Relaxed crystal structures

ZnIn2SeS3 (P2/m), relaxed in r2SCAN:
{"group": "P2/m", "cell": {"a": 6.794, "b": 3.929, "c": 12.992, "beta": 99.81}, "sites": [["Zn", "2m", 0.2366, 0, 0.7092], ["In", "1a", 0, 0, 0], ["In", "1e", 0.5, 0.5, 0], ["In", "2n", 0.2714, 0.5, 0.3067], ["Se", "2n", 0.3551, 0.5, 0.6279], ["S", "2m", 0.1028, 0, 0.3653], ["S", "2m", 0.2974, 0, 0.8937], ["S", "2n", 0.2006, 0.5, 0.1072]]}

ZnIn2SeS3 (P1), relaxed in r2SCAN:
{"group": "P1", "cell": {"a": 5.56, "b": 5.57, "c": 6.903, "alpha": 65.43, "beta": 66.49, "gamma": 89.4}, "sites": [["Zn", "1a", 0, 0, 0], ["In", "1a", 0.5046, 0.5042, 0.0033], ["In", "1a", 0.7466, 0.254, 0.5084], ["Se", "1a", 0.1334, 0.0792, 0.2729], ["S", "1a", 0.6256, 0.6511, 0.2522], ["S", "1a", 0.3554, 0.8789, 0.7513], ["S", "1a", 0.8987, 0.3822, 0.7514]]}

AgCuAl2S4 (I-42m), relaxed in r2SCAN:
{"group": "I-42m", "cell": {"a": 5.307, "c": 11.192}, "sites": [["Ag", "2a", 0, 0, 0], ["Cu", "2b", 0, 0, 0.5], ["Al", "4d", 0, 0.5, 0.25], ["S", "8i", 0.2329, 0.2329, 0.3651]]}
